Relaxed crystal structures

La2Sc2Sn2O (I4/mmm), relaxed in r2SCAN:
{"group": "I4/mmm", "cell": {"a": 4.473, "c": 17.102}, "sites": [["La", "4e", 0, 0, 0.1729], ["Sc", "4c", 0, 0.5, 0], ["Sn", "4e", 0, 0, 0.3767], ["O", "2a", 0, 0, 0]]}

La2Ti2Sn2C (I4/mmm), relaxed in r2SCAN:
{"group": "I4/mmm", "cell": {"a": 4.425, "c": 16.562}, "sites": [["La", "4e", 0, 0, 0.1633], ["Ti", "4c", 0, 0.5, 0], ["Sn", "4e", 0, 0, 0.3813], ["C", "2a", 0, 0, 0]]}

La4SnSb2 (I-42d), relaxed in r2SCAN:
{"group": "I-42d", "cell": {"a": 9.775, "c": 9.779}, "sites": [["La", "16e", 0.0683, 0.3201, 0.9456], ["Sb", "8d", 0.3749, 0.25, 0.125], ["Sn", "4a", 0, 0, 0]]}

La2Sc2SnGeO (C2/m), relaxed in r2SCAN:
{"group": "C2/m", "cell": {"a": 17.376, "b": 4.386, "c": 8.818, "beta": 104.86}, "sites": [["La", "4i", 0.1706, 0, 0.0982], ["La", "4i", 0.1743, 0, 0.5759], ["Sc", "2b", 0, 0.5, 0], ["Sc", "2d", 0, 0.5, 0.5], ["Sc", "4i", 0.0017, 0, 0.2521], ["Ge", "4i", 0.6164, 0, 0.3096], ["Sn", "4i", 0.6267, 0, 0.8132], ["O", "2a", 0, 0, 0], ["O", "2c", 0, 0, 0.5]]}

La2Sc2SnSiO (C2/m), relaxed in r2SCAN:
{"group": "C2/m", "cell": {"a": 17.336, "b": 4.379, "c": 8.802, "beta": 104.96}, "sites": [["La", "4i", 0.17, 0, 0.1002], ["La", "4i", 0.1742, 0, 0.5747], ["Sc", "2b", 0, 0.5, 0], ["Sc", "2d", 0, 0.5, 0.5], ["Sc", "4i", 0.0027, 0, 0.2527], ["Si", "4i", 0.6152, 0, 0.3093], ["Sn", "4i", 0.6272, 0, 0.8138], ["O", "2a", 0, 0, 0], ["O", "2c", 0, 0, 0.5]]}

Y2Sc2SnSiO (C2/m), relaxed in r2SCAN:
{"group": "C2/m", "cell": {"a": 16.473, "b": 4.275, "c": 8.594, "beta": 105.5}, "sites": [["Y", "4i", 0.1681, 0, 0.103], ["Y", "4i", 0.1758, 0, 0.5733], ["Sc", "2b", 0, 0.5, 0], ["Sc", "2d", 0, 0.5, 0.5], ["Sc", "4i", 0.002, 0, 0.2529], ["Si", "4i", 0.6258, 0, 0.3149], ["Sn", "4i", 0.6362, 0, 0.819], ["O", "2a", 0, 0, 0], ["O", "2c", 0, 0, 0.5]]}

Th2Sc2SnSiC (C2/m), relaxed in r2SCAN:
{"group": "C2/m", "cell": {"a": 16.615, "b": 4.48, "c": 8.987, "beta": 106.3}, "sites": [["Th", "4i", 0.1616, 0, 0.1037], ["Th", "4i", 0.1664, 0, 0.5666], ["Sc", "2b", 0, 0.5, 0], ["Sc", "2d", 0, 0.5, 0.5], ["Sc", "4i", -0.002, 0, 0.2506], ["Si", "4i", 0.6266, 0, 0.315], ["Sn", "4i", 0.6338, 0, 0.8199], ["C", "2a", 0, 0, 0], ["C", "2c", 0, 0, 0.5]]}

La2ScZrSnSiN (C2/m), relaxed in r2SCAN:
{"group": "C2/m", "cell": {"a": 17.27, "b": 4.406, "c": 8.947, "beta": 105.28}, "sites": [["La", "4i", 0.1651, 0, 0.0998], ["La", "4i", 0.1688, 0, 0.5696], ["Sc", "2b", 0, 0.5, 0], ["Sc", "2d", 0, 0.5, 0.5], ["Zr", "4i", 0.0012, 0, 0.2517], ["Si", "4i", 0.615, 0, 0.309], ["Sn", "4i", 0.6305, 0, 0.8159], ["N", "2a", 0, 0, 0], ["N", "2c", 0, 0, 0.5]]}

Sm2Sc2SnSiO (C2/m), relaxed in r2SCAN:
{"group": "C2/m", "cell": {"a": 16.738, "b": 4.306, "c": 8.658, "beta": 105.32}, "sites": [["Sm", "4i", 0.1689, 0, 0.1014], ["Sm", "4i", 0.1754, 0, 0.5745], ["Sc", "2b", 0, 0.5, 0], ["Sc", "2d", 0, 0.5, 0.5], ["Sc", "4i", 0.0028, 0, 0.2531], ["Si", "4i", 0.6228, 0, 0.3134], ["Sn", "4i", 0.6334, 0, 0.8173], ["O", "2a", 0, 0, 0], ["O", "2c", 0, 0, 0.5]]}

Nd2Sc2SnSiO (C2/m), relaxed in r2SCAN:
{"group": "C2/m", "cell": {"a": 16.962, "b": 4.331, "c": 8.708, "beta": 105.15}, "sites": [["Nd", "4i", 0.1697, 0, 0.1005], ["Nd", "4i", 0.1754, 0, 0.5753], ["Sc", "2b", 0, 0.5, 0], ["Sc", "2d", 0, 0.5, 0.5], ["Sc", "4i", 0.0031, 0, 0.2532], ["Si", "4i", 0.6202, 0, 0.3119], ["Sn", "4i", 0.6311, 0, 0.8158], ["O", "2a", 0, 0, 0], ["O", "2c", 0, 0, 0.5]]}

Tb2Sc2SnSiO (C2/m), relaxed in r2SCAN:
{"group": "C2/m", "cell": {"a": 16.48, "b": 4.276, "c": 8.601, "beta": 105.53}, "sites": [["Tb", "4i", 0.1678, 0, 0.1031], ["Tb", "4i", 0.1756, 0, 0.5733], ["Sc", "2b", 0, 0.5, 0], ["Sc", "2d", 0, 0.5, 0.5], ["Sc", "4i", 0.002, 0, 0.2529], ["Si", "4i", 0.6257, 0, 0.3151], ["Sn", "4i", 0.6363, 0, 0.8192], ["O", "2a", 0, 0, 0], ["O", "2c", 0, 0, 0.5]]}

Y2Sc2SnSiO (P4/nmm), relaxed in r2SCAN:
{"group": "P4/nmm", "origin": 2, "cell": {"a": 4.275, "c": 16.03}, "sites": [["Y", "2c", 0.25, 0.25, 0.0735], ["Y", "2c", 0.25, 0.25, 0.425], ["Sc", "4f", 0.75, 0.25, 0.2378], ["Si", "2c", 0.25, 0.25, 0.8841], ["Sn", "2c", 0.25, 0.25, 0.6251], ["O", "2c", 0.25, 0.25, 0.2333]]}

Y2Sc2SnSiO (P4/nmm), relaxed in r2SCAN:
{"group": "P4/nmm", "origin": 2, "cell": {"a": 4.267, "c": 17.143}, "sites": [["Y", "2c", 0.25, 0.25, 0.0523], ["Y", "2c", 0.25, 0.25, 0.4229], ["Sc", "4f", 0.75, 0.25, 0.2531], ["Si", "2c", 0.25, 0.25, 0.8425], ["Sn", "2c", 0.25, 0.25, 0.6125], ["O", "2a", 0.75, 0.25, 0]]}
